Relaxed structures from a DFT study of an N dangling bond (backed by three Ga) near the interface of HfO2 on GaN(0001)

They can include metastable forms and reference structures, such as a clean host or a free molecule. Learned potentials proposed many of the starting structures, and made any amorphous part.

A periodic cell (Ga75H3Hf36N75O73, net moment 1 μB), relaxed in HSE06:
262
Lattice="11.4785 0 0 -0.4415 11.47 0 0.3635 -0.1144 23.3649" pbc="T T T"
N 6.717 0.408 0.091
N 8.95 2.576 0.084
N 5.777 3.346 0.087
N 2.571 3.962 0.116
N 10.986 4.71 0.148
N 4.892 6.365 0.105
N 1.837 7.015 0.141
N 10.254 7.868 0.097
N 0.993 10.243 0.12
N 0.568 1.574 0.19
N 6.998 8.63 0.205
N 4.165 9.333 0.223
N 9.332 10.909 0.337
N 3.662 0.961 0.369
N 8.017 5.589 0.433
Ga 4.376 4.55 0.718
Ga 0.558 8.421 0.703
Ga 8.816 9.064 0.727
Ga 8.484 0.822 0.789
Ga 10.731 2.897 0.816
Ga 7.541 3.729 0.792
Ga 1.27 5.25 0.799
Ga 9.862 6.107 0.813
Ga 5.839 10.066 0.848
Ga 2.794 10.581 0.77
Ga 5.385 1.6 0.88
Ga 2.244 2.188 0.897
Ga 6.63 6.85 0.915
Ga 3.558 7.592 0.887
Ga -0.337 11.372 0.994
N 4.444 4.561 2.718
N 0.514 8.381 2.708
N 8.882 9.123 2.727
N 8.469 0.748 2.757
N 5.376 1.525 2.811
N 2.268 2.245 2.833
N 10.677 2.99 2.788
N 7.573 3.792 2.769
N 1.358 5.306 2.762
N 9.781 6.091 2.777
N 6.662 6.846 2.835
N 3.578 7.607 2.815
N 5.826 9.964 2.801
N 2.729 10.654 2.763
N -0.375 11.403 2.89
Ga 6.712 0.26 3.432
Ga 3.606 0.965 3.41
Ga 8.907 2.517 3.415
Ga 5.789 3.32 3.399
Ga 2.697 4.048 3.402
Ga 11.086 4.787 3.408
Ga 8.017 5.578 3.417
Ga 4.889 6.322 3.422
Ga 1.797 7.093 3.397
Ga 10.226 7.886 3.381
Ga 7.129 8.652 3.407
Ga 4.057 9.405 3.403
Ga 0.982 10.127 3.427
Ga 9.309 10.899 3.414
Ga 0.505 1.736 3.463
N 6.703 0.23 5.374
N 3.602 0.98 5.361
N 0.498 1.752 5.403
N 8.901 2.517 5.377
N 5.804 3.3 5.353
N 2.706 4.056 5.362
N 11.091 4.808 5.373
N 8.012 5.584 5.372
N 4.911 6.344 5.371
N 1.813 7.102 5.362
N 10.217 7.876 5.353
N 7.132 8.638 5.366
N 4.047 9.395 5.362
N 0.954 10.149 5.381
N 9.325 10.916 5.368
Ga 8.463 0.728 6.015
Ga 5.372 1.502 5.971
Ga 2.276 2.26 5.981
Ga 10.66 3.033 6.032
Ga 7.575 3.797 5.992
Ga 4.475 4.564 5.99
Ga 1.376 5.323 6.005
Ga 9.779 6.096 6.005
Ga 6.679 6.86 6.003
Ga 3.582 7.618 5.996
Ga 0.494 8.372 6.016
Ga 8.891 9.139 6.019
Ga 5.809 9.91 5.998
Ga 2.723 10.665 5.996
Ga 11.095 11.427 5.995
N 11.536 -0.023 7.949
N 5.383 1.489 7.91
N 2.279 2.264 7.927
N 7.584 3.794 7.945
N 4.487 4.566 7.933
N 5.802 9.905 7.948
N 2.717 10.671 7.943
N 8.466 0.718 7.968
N 10.669 3.042 8.005
N 1.379 5.328 7.973
N 9.775 6.097 7.97
N 6.675 6.868 7.965
N 3.578 7.62 7.959
N 0.486 8.377 7.974
N 8.891 9.149 7.978
Ga 3.618 0.995 8.535
Ga 5.806 3.269 8.532
Ga 2.726 4.043 8.543
Ga 6.69 0.21 8.582
Ga 0.531 1.745 8.591
Ga 8.89 2.5 8.58
Ga 11.093 4.842 8.635
Ga 8.001 5.59 8.581
Ga 4.905 6.35 8.591
Ga 1.819 7.115 8.604
Ga 10.195 7.876 8.641
Ga 7.125 8.655 8.629
Ga 4.043 9.403 8.592
Ga 0.94 10.178 8.562
Ga 9.353 10.922 8.635
N 6.698 0.198 10.528
N 3.64 1.006 10.459
N 5.812 3.251 10.459
N 2.76 4.036 10.48
N 7.977 5.585 10.531
N 4.028 9.414 10.548
N 0.934 10.196 10.496
N 0.563 1.762 10.564
N 8.889 2.482 10.551
N 11.102 4.854 10.645
N 4.877 6.353 10.558
N 1.796 7.116 10.587
N 10.187 7.878 10.599
N 7.113 8.673 10.582
N 9.377 10.934 10.599
Ga 7.546 3.783 11.05
Ga 2.366 2.266 11.123
Ga 10.671 3.026 11.066
Ga 4.523 4.526 11.115
Ga 1.465 5.279 11.131
Ga 6.665 6.891 11.142
Ga 0.467 8.448 11.117
Ga 2.705 10.717 11.082
Ga 8.44 0.667 11.162
Ga 5.394 1.487 11.159
Ga 3.564 7.654 11.188
Ga 11.578 -0.021 11.25
Ga 9.7 6.12 11.294
Ga 8.877 9.157 11.333
Ga 5.77 9.936 11.262
O 10.594 2.792 12.915
O 7.512 3.685 12.92
O 4.793 4.228 12.942
O 2.052 5.276 12.945
H 8.853 9.249 12.888
O 2.501 11.032 12.864
O 5.363 1.273 12.961
O 2.496 2.397 13.017
O 6.406 6.896 12.984
O 0.633 8.634 12.989
O 0.332 0.091 13.121
O 8.306 0.615 13.084
O 9.266 6.245 13.068
O 3.393 7.868 13.073
O 5.646 9.921 13.123
Hf 8.813 2.475 13.895
Hf 1.536 7.057 13.891
Hf 0.693 1.941 13.983
Hf 6.43 5.102 14.085
Hf 3.912 0.834 14.166
Hf 5.142 8.044 14.18
Hf 3.338 4.353 14.333
Hf 1.224 10.212 14.333
O 4.7 6.039 14.61
Hf 6.874 11.096 14.612
O 11.441 6.002 14.691
O 8.99 4.104 15.046
Hf 9.43 6.199 15.005
O 6.81 9.022 14.987
O 1.871 0.817 15.146
O 1.479 3.425 15.2
O 3.075 10.47 15.171
O 10.458 1.848 15.361
O 3.971 2.541 15.45
O 2.416 5.925 15.424
O 5.564 0.394 15.545
O 7.736 1.715 15.493
O 1.447 8.297 15.472
O 7.433 6.295 15.555
O 6.021 4.098 15.776
O 11.324 10.177 15.799
O 8.537 10.754 15.868
O 4.286 8.393 16.105
O 9.685 7.958 16.224
Hf 0.699 4.967 16.33
Hf 10.719 0.197 16.678
Hf 6.017 2.234 16.692
Hf 7.839 8.892 16.665
Hf 9.38 3.158 16.894
O 9.978 5.281 16.857
Hf 4.187 10.399 16.86
Hf 2.531 2.23 17.043
Hf 2.983 7.139 17.002
Hf -0.005 8.6 17.169
O 6.226 10.178 17.15
O 4.659 5.877 17.315
O 2.433 4.361 17.362
Hf 6.684 5.472 17.413
O 0.844 1.233 17.545
O 0.734 6.615 17.5
O 7.548 3.463 17.568
O 11.375 3.638 17.63
O 3.555 0.538 17.711
O 6.925 7.513 17.887
O 2.064 8.912 17.858
O 9.81 1.459 18.035
O 4.434 2.848 18.098
O 10.627 10.214 18.188
O 6.119 0.94 18.348
O 8.193 9.599 18.675
Hf 3.834 4.75 18.802
O 8.414 5.807 18.832
Hf 10.379 5.629 18.864
O 4.416 9.864 18.855
O 3.071 6.732 19.069
O 10.44 7.656 19.118
Hf 11.531 2.277 19.198
O 5.874 4.864 19.248
Hf 6.374 10.591 19.173
O 2.144 2.736 19.327
Hf 4.346 1.19 19.614
O 10.07 3.731 19.654
Hf 7.902 7.604 19.712
Hf 2.851 8.935 19.716
Hf 9.642 10.498 19.953
O 11.41 0.574 20.305
O 8.359 0.191 20.439
O 6.433 8.935 20.437
O 2.324 10.701 20.379
O 5.716 0.091 20.743
O 5.565 2.535 20.691
O 1.374 5.119 20.751
O 1.347 7.9 20.849
O 3.912 4.719 20.957
O 9.037 8.754 20.987
O 10.085 5.908 21.076
O 3.996 7.935 21.13
Hf 6.169 4.451 21.163
O 6.874 6.484 21.169
O 2.96 1.485 21.33
O 11.679 2.86 21.293
O 7.937 3.448 21.304
Hf 10.835 7.845 21.292
O 11.146 9.883 21.259
Hf 2.145 3.348 21.432
Hf 2.636 6.448 21.426
Hf 7.092 1.364 21.512
Hf 1.437 -0.048 21.622
Hf 9.992 3.946 21.678
Hf 5.778 8.033 22.057
H 3.976 0.954 22.717
H 9.807 10.789 22.694

A periodic cell (Ga75H3Hf36N75O73, charge -1), relaxed in HSE06:
262
Lattice="11.4785 0 0 -0.4415 11.47 0 0.3635 -0.1144 23.3649" pbc="T T T"
N 6.72 0.376 0.095
N 8.934 2.546 0.079
N 5.793 3.309 0.094
N 2.568 3.948 0.119
N 4.92 6.318 0.055
N 10.266 7.844 0.085
N 1 10.224 0.117
N 0.573 1.555 0.162
N 11.002 4.705 0.161
N 8.09 5.476 0.15
N 1.861 7.002 0.156
N 7.021 8.589 0.182
N 4.18 9.307 0.226
N 9.336 10.89 0.336
N 3.667 0.939 0.362
Ga 4.384 4.513 0.704
Ga 0.564 8.395 0.701
Ga 8.831 9.036 0.712
Ga 8.483 0.806 0.784
Ga 10.722 2.884 0.772
Ga 7.57 3.767 0.805
Ga 1.268 5.239 0.806
Ga 9.792 6.056 0.801
Ga 6.764 6.712 0.784
Ga 5.863 10.028 0.841
Ga 2.803 10.554 0.761
Ga 5.397 1.573 0.885
Ga 2.249 2.172 0.881
Ga 3.601 7.553 0.88
Ga -0.333 11.353 0.984
N 4.455 4.529 2.708
N 0.527 8.358 2.708
N 8.897 9.096 2.717
N 8.476 0.718 2.758
N 5.381 1.492 2.816
N 2.274 2.22 2.823
N 10.682 2.965 2.769
N 7.578 3.754 2.789
N 1.37 5.284 2.768
N 9.793 6.07 2.781
N 6.691 6.799 2.755
N 3.6 7.575 2.807
N 5.841 9.93 2.794
N 2.739 10.627 2.759
N -0.366 11.382 2.882
Ga 6.722 0.228 3.425
Ga 3.61 0.94 3.403
Ga 0.506 1.719 3.449
Ga 8.914 2.491 3.406
Ga 5.802 3.289 3.394
Ga 2.707 4.024 3.39
Ga 11.089 4.765 3.39
Ga 8.029 5.546 3.393
Ga 4.929 6.293 3.383
Ga 1.815 7.07 3.388
Ga 10.237 7.854 3.371
Ga 7.14 8.596 3.364
Ga 4.071 9.376 3.389
Ga 0.99 10.105 3.417
Ga 9.315 10.87 3.403
N 4.925 6.32 5.347
N 10.225 7.855 5.35
N 7.137 8.607 5.341
N 6.707 0.204 5.371
N 3.605 0.957 5.358
N 0.503 1.731 5.396
N 8.908 2.491 5.377
N 5.805 3.274 5.354
N 2.712 4.032 5.356
N 11.098 4.784 5.367
N 8.017 5.56 5.364
N 1.823 7.082 5.357
N 4.053 9.372 5.353
N 0.959 10.128 5.376
N 9.33 10.892 5.362
Ga 8.468 0.704 6.007
Ga 5.375 1.477 5.965
Ga 2.28 2.239 5.974
Ga 10.665 3.012 6.024
Ga 7.579 3.774 5.979
Ga 4.481 4.545 5.977
Ga 1.381 5.301 5.993
Ga 9.783 6.072 5.99
Ga 6.687 6.835 5.989
Ga 3.595 7.592 5.979
Ga 0.501 8.35 6.007
Ga 8.893 9.114 6.004
Ga 5.818 9.881 5.982
Ga 2.729 10.641 5.987
Ga 11.098 11.406 5.986
N 5.383 1.469 7.908
N 2.279 2.246 7.923
N 7.583 3.775 7.939
N 4.487 4.549 7.926
N 3.582 7.601 7.949
N 5.804 9.885 7.939
N 2.718 10.652 7.938
N 11.094 11.43 7.943
N 8.466 0.698 7.963
N 10.67 3.024 8.002
N 1.381 5.31 7.967
N 9.776 6.078 7.962
N 6.676 6.849 7.957
N 0.489 8.36 7.969
N 8.891 9.131 7.969
Ga 3.617 0.976 8.532
Ga 5.804 3.251 8.525
Ga 2.727 4.027 8.539
Ga 6.689 0.19 8.577
Ga 0.53 1.728 8.586
Ga 8.889 2.482 8.572
Ga 11.095 4.825 8.628
Ga 8.002 5.572 8.57
Ga 4.907 6.331 8.586
Ga 1.822 7.098 8.596
Ga 10.196 7.858 8.629
Ga 7.125 8.636 8.622
Ga 4.044 9.385 8.584
Ga 0.941 10.161 8.556
Ga 9.352 10.904 8.63
N 6.693 0.184 10.526
N 3.633 0.991 10.457
N 8.883 2.467 10.543
N 5.805 3.237 10.455
N 2.757 4.022 10.48
N 7.974 5.571 10.523
N 4.023 9.401 10.542
N 0.929 10.186 10.492
N 0.556 1.751 10.56
N 11.101 4.842 10.642
N 4.875 6.337 10.554
N 1.795 7.104 10.582
N 10.184 7.864 10.589
N 7.109 8.659 10.577
N 9.371 10.921 10.596
Ga 7.54 3.769 11.041
Ga 2.359 2.251 11.121
Ga 10.663 3.014 11.062
Ga 4.519 4.511 11.12
Ga 1.464 5.267 11.135
Ga 6.663 6.876 11.14
Ga 0.463 8.437 11.11
Ga 2.699 10.702 11.088
Ga 8.434 0.656 11.165
Ga 5.386 1.472 11.158
Ga 3.562 7.641 11.186
Ga 11.572 -0.032 11.251
Ga 9.696 6.107 11.288
Ga 8.874 9.142 11.326
Ga 5.765 9.922 11.261
O 10.572 2.795 12.912
O 7.496 3.677 12.908
O 4.785 4.225 12.949
O 2.053 5.277 12.947
H 8.854 9.232 12.881
O 2.479 11.025 12.867
O 5.337 1.263 12.961
O 2.478 2.383 13.015
O 6.4 6.887 12.981
O 0.62 8.635 12.981
O 0.308 0.097 13.12
O 8.288 0.619 13.088
O 9.252 6.243 13.059
O 3.391 7.865 13.068
O 5.63 9.914 13.118
Hf 8.794 2.479 13.906
Hf 1.529 7.064 13.889
Hf 0.676 1.953 13.983
Hf 6.437 5.096 14.094
Hf 3.881 0.841 14.17
Hf 5.139 8.044 14.183
Hf 1.194 10.215 14.344
Hf 3.344 4.367 14.354
O 4.699 6.043 14.61
Hf 6.851 11.113 14.63
O 11.428 6.012 14.675
O 8.921 4.125 15.041
Hf 9.414 6.224 15.002
O 6.803 9.033 14.984
O 1.831 0.823 15.154
O 1.457 3.441 15.192
O 3.04 10.489 15.183
O 10.431 1.888 15.369
O 2.41 5.94 15.421
O 5.529 0.408 15.548
O 7.695 1.719 15.486
O 3.939 2.544 15.462
O 1.428 8.312 15.462
O 7.414 6.309 15.557
O 5.98 4.106 15.778
O 11.3 10.195 15.814
O 8.523 10.78 15.867
O 4.269 8.408 16.095
O 9.667 7.979 16.214
Hf 0.686 4.98 16.323
Hf 10.711 0.229 16.693
Hf 5.984 2.243 16.704
Hf 7.826 8.915 16.668
O 9.979 5.302 16.818
Hf 9.356 3.197 16.902
Hf 4.163 10.413 16.867
Hf 2.965 7.154 17.009
Hf 2.505 2.243 17.075
O 6.213 10.211 17.134
Hf -0.025 8.614 17.197
O 4.636 5.89 17.322
O 2.421 4.368 17.356
Hf 6.656 5.496 17.425
O 0.748 6.631 17.477
O 0.803 1.286 17.562
O 7.52 3.484 17.557
O 3.526 0.544 17.732
O 11.343 3.704 17.677
O 6.888 7.546 17.884
O 2.053 8.935 17.86
O 9.775 1.498 18.035
O 4.388 2.85 18.124
O 10.613 10.258 18.197
O 6.099 0.96 18.351
O 8.184 9.628 18.666
Hf 3.815 4.76 18.82
O 8.412 5.856 18.779
O 4.418 9.861 18.849
Hf 10.38 5.647 18.856
O 3.058 6.752 19.067
O 10.493 7.698 19.061
Hf 11.459 2.334 19.244
Hf 6.366 10.617 19.173
O 5.855 4.856 19.25
O 2.057 2.801 19.357
Hf 4.322 1.188 19.659
O 9.994 3.784 19.672
Hf 7.889 7.631 19.702
Hf 2.848 8.948 19.724
Hf 9.632 10.529 19.961
O 11.404 0.609 20.326
O 8.343 0.209 20.439
O 2.358 10.734 20.387
O 6.442 8.976 20.451
O 5.704 0.1 20.744
O 5.517 2.543 20.722
O 1.371 5.17 20.769
O 1.367 7.929 20.874
O 3.902 4.741 20.962
O 10.091 5.973 20.994
O 9.051 8.766 20.959
O 6.834 6.507 21.09
O 4.005 7.956 21.119
O 7.881 3.401 21.244
Hf 6.142 4.471 21.194
O 11.149 9.907 21.245
O 2.92 1.522 21.323
O 11.58 2.939 21.313
Hf 10.851 7.864 21.292
Hf 2.66 6.463 21.449
Hf 7.077 1.393 21.529
Hf 2.048 3.375 21.451
Hf 1.439 -0.033 21.626
Hf 9.843 4.053 21.73
Hf 5.791 8.033 22.054
H 3.992 0.937 22.712
H 9.812 10.776 22.694

A periodic cell (Ga75H3Hf36N75O73, charge +1), relaxed in HSE06:
262
Lattice="11.4785 0 0 -0.4415 11.47 0 0.3635 -0.1144 23.3649" pbc="T T T"
N 6.724 0.4 0.092
N 8.953 2.577 0.118
N 5.785 3.34 0.127
N 2.577 3.96 0.125
N 4.904 6.356 0.11
N 1.851 7.015 0.145
N 10.26 7.865 0.101
N 1.002 10.238 0.116
N 0.577 1.571 0.198
N 11.002 4.713 0.194
N 7.009 8.619 0.213
N 4.174 9.329 0.224
N 9.339 10.909 0.333
N 3.67 0.958 0.366
N 8.037 5.564 0.449
Ga 4.38 4.548 0.722
Ga 0.569 8.417 0.697
Ga 8.825 9.064 0.717
Ga 8.487 0.813 0.79
Ga 10.747 2.883 0.805
Ga 7.553 3.747 0.801
Ga 1.295 5.258 0.812
Ga 9.842 6.11 0.797
Ga 5.847 10.057 0.847
Ga 2.802 10.577 0.765
Ga 5.393 1.589 0.887
Ga 2.257 2.185 0.896
Ga 6.664 6.818 0.884
Ga 3.576 7.589 0.885
Ga -0.328 11.363 0.989
N 4.449 4.558 2.725
N 0.521 8.378 2.705
N 8.888 9.121 2.722
N 8.473 0.741 2.758
N 5.38 1.516 2.816
N 2.276 2.242 2.833
N 10.684 2.986 2.788
N 7.576 3.785 2.801
N 1.368 5.305 2.771
N 9.786 6.081 2.792
N 6.673 6.84 2.832
N 3.585 7.605 2.814
N 5.832 9.96 2.8
N 2.735 10.65 2.76
N -0.369 11.398 2.885
Ga 6.717 0.254 3.434
Ga 3.61 0.957 3.412
Ga 8.921 2.501 3.415
Ga 5.78 3.309 3.402
Ga 2.702 4.041 3.406
Ga 11.103 4.776 3.408
Ga 8.018 5.576 3.419
Ga 4.893 6.32 3.416
Ga 1.806 7.094 3.399
Ga 10.237 7.896 3.374
Ga 7.135 8.651 3.398
Ga 4.063 9.402 3.402
Ga 0.99 10.124 3.424
Ga 9.317 10.896 3.412
Ga 0.518 1.726 3.46
N 10.22 7.872 5.345
N 6.707 0.227 5.373
N 3.604 0.978 5.36
N 0.501 1.751 5.398
N 8.905 2.516 5.375
N 5.807 3.297 5.354
N 2.71 4.053 5.363
N 11.094 4.807 5.37
N 8.016 5.582 5.374
N 4.918 6.343 5.366
N 1.818 7.102 5.361
N 7.134 8.634 5.359
N 4.05 9.394 5.359
N 0.957 10.148 5.377
N 9.329 10.914 5.364
Ga 8.465 0.721 6.015
Ga 5.373 1.494 5.972
Ga 2.28 2.258 5.983
Ga 10.666 3.03 6.034
Ga 7.577 3.793 5.995
Ga 4.477 4.564 5.99
Ga 1.384 5.324 6.006
Ga 9.784 6.095 6.008
Ga 6.681 6.862 6.005
Ga 3.587 7.619 5.995
Ga 0.502 8.371 6.013
Ga 8.893 9.138 6.016
Ga 5.81 9.907 5.998
Ga 2.726 10.662 5.997
Ga 11.098 11.424 5.995
N 11.537 -0.023 7.945
N 5.385 1.488 7.908
N 2.28 2.263 7.925
N 7.586 3.793 7.942
N 4.49 4.566 7.93
N 5.805 9.903 7.945
N 2.719 10.67 7.941
N 8.468 0.718 7.964
N 10.67 3.041 8.001
N 1.38 5.327 7.969
N 9.777 6.096 7.966
N 6.677 6.867 7.962
N 3.581 7.619 7.955
N 0.487 8.377 7.968
N 8.893 9.148 7.971
Ga 3.618 0.995 8.537
Ga 5.806 3.268 8.533
Ga 2.727 4.043 8.544
Ga 6.691 0.21 8.584
Ga 0.533 1.744 8.593
Ga 8.892 2.499 8.582
Ga 11.095 4.841 8.636
Ga 8.003 5.59 8.582
Ga 4.906 6.35 8.595
Ga 1.82 7.116 8.603
Ga 10.197 7.877 8.639
Ga 7.127 8.656 8.632
Ga 4.045 9.403 8.593
Ga 0.942 10.178 8.561
Ga 9.356 10.923 8.635
N 6.698 0.198 10.525
N 3.64 1.008 10.458
N 8.889 2.482 10.548
N 5.812 3.252 10.456
N 2.76 4.037 10.478
N 7.978 5.585 10.528
N 4.028 9.414 10.546
N 0.934 10.198 10.493
N 0.563 1.764 10.561
N 11.102 4.854 10.641
N 4.878 6.353 10.557
N 1.797 7.117 10.582
N 10.188 7.879 10.593
N 7.115 8.673 10.582
N 9.377 10.933 10.596
Ga 7.546 3.783 11.05
Ga 2.366 2.267 11.124
Ga 10.671 3.026 11.067
Ga 4.523 4.526 11.117
Ga 1.465 5.28 11.131
Ga 6.666 6.89 11.145
Ga 0.468 8.449 11.114
Ga 2.706 10.717 11.082
Ga 8.44 0.666 11.164
Ga 5.394 1.488 11.159
Ga 3.564 7.654 11.189
Ga 11.578 -0.021 11.251
Ga 9.702 6.12 11.291
Ga 8.879 9.156 11.333
Ga 5.77 9.936 11.264
O 10.59 2.794 12.915
O 7.506 3.685 12.916
O 4.788 4.227 12.942
O 2.046 5.28 12.943
H 8.859 9.248 12.887
O 2.495 11.039 12.861
O 5.364 1.272 12.96
O 2.49 2.403 13.017
O 6.402 6.891 12.984
O 0.632 8.637 12.984
O 0.329 0.095 13.12
O 8.303 0.617 13.084
O 9.265 6.251 13.061
O 3.391 7.868 13.071
O 5.641 9.921 13.122
Hf 8.808 2.478 13.894
Hf 1.531 7.06 13.891
Hf 0.688 1.946 13.984
Hf 6.425 5.098 14.088
Hf 3.911 0.837 14.164
Hf 5.14 8.043 14.179
Hf 3.331 4.356 14.332
Hf 1.219 10.217 14.328
O 4.694 6.036 14.611
Hf 6.868 11.099 14.613
O 11.435 6.007 14.691
O 8.975 4.111 15.04
Hf 9.422 6.207 14.998
O 6.81 9.025 14.982
O 1.871 0.827 15.152
O 1.466 3.43 15.203
O 3.071 10.472 15.166
O 10.453 1.857 15.364
O 3.967 2.545 15.446
O 2.409 5.929 15.426
O 5.558 0.397 15.547
O 7.731 1.72 15.495
O 1.435 8.306 15.469
O 7.425 6.301 15.554
O 6.015 4.101 15.784
O 11.322 10.192 15.797
O 8.535 10.76 15.87
O 4.282 8.391 16.102
O 9.685 7.966 16.22
Hf 0.69 4.974 16.331
Hf 10.711 0.205 16.681
Hf 6.013 2.234 16.694
Hf 7.838 8.896 16.66
O 9.961 5.292 16.848
Hf 9.367 3.164 16.888
Hf 4.179 10.396 16.855
Hf 2.529 2.225 17.03
Hf 2.981 7.138 17.004
O 6.224 10.184 17.143
Hf -0.004 8.608 17.153
O 4.652 5.878 17.324
O 2.423 4.352 17.358
Hf 6.68 5.476 17.411
O 0.73 6.624 17.497
O 0.832 1.265 17.551
O 7.542 3.464 17.569
O 3.544 0.53 17.714
O 11.347 3.682 17.67
O 6.927 7.516 17.889
O 2.073 8.915 17.852
O 9.804 1.469 18.038
O 4.414 2.836 18.105
O 10.634 10.217 18.19
O 6.114 0.946 18.357
O 8.199 9.603 18.67
Hf 3.823 4.738 18.798
O 8.402 5.797 18.835
Hf 10.366 5.611 18.858
O 4.423 9.861 18.852
O 3.057 6.724 19.078
O 10.417 7.639 19.132
Hf 11.513 2.29 19.211
O 5.867 4.846 19.245
Hf 6.377 10.592 19.162
O 2.113 2.776 19.356
Hf 4.337 1.17 19.619
O 10.037 3.728 19.679
Hf 7.917 7.608 19.705
Hf 2.854 8.939 19.709
Hf 9.644 10.504 19.952
O 11.412 0.584 20.316
O 8.357 0.195 20.435
O 6.448 8.947 20.438
O 2.34 10.718 20.362
O 5.711 0.079 20.742
O 5.546 2.528 20.715
O 1.341 5.139 20.8
O 1.353 7.916 20.851
O 3.9 4.725 20.955
O 9.04 8.766 20.994
O 10.068 5.912 21.091
O 4.003 7.943 21.125
Hf 6.152 4.453 21.151
O 6.861 6.487 21.151
O 11.154 9.883 21.25
O 2.946 1.488 21.337
O 11.648 2.88 21.324
O 7.918 3.427 21.316
Hf 10.838 7.846 21.277
Hf 2.122 3.352 21.431
Hf 2.637 6.454 21.418
Hf 7.081 1.349 21.505
Hf 1.446 -0.053 21.612
Hf 9.944 3.965 21.685
Hf 5.783 8.037 22.038
H 3.983 0.955 22.714
H 9.813 10.789 22.689
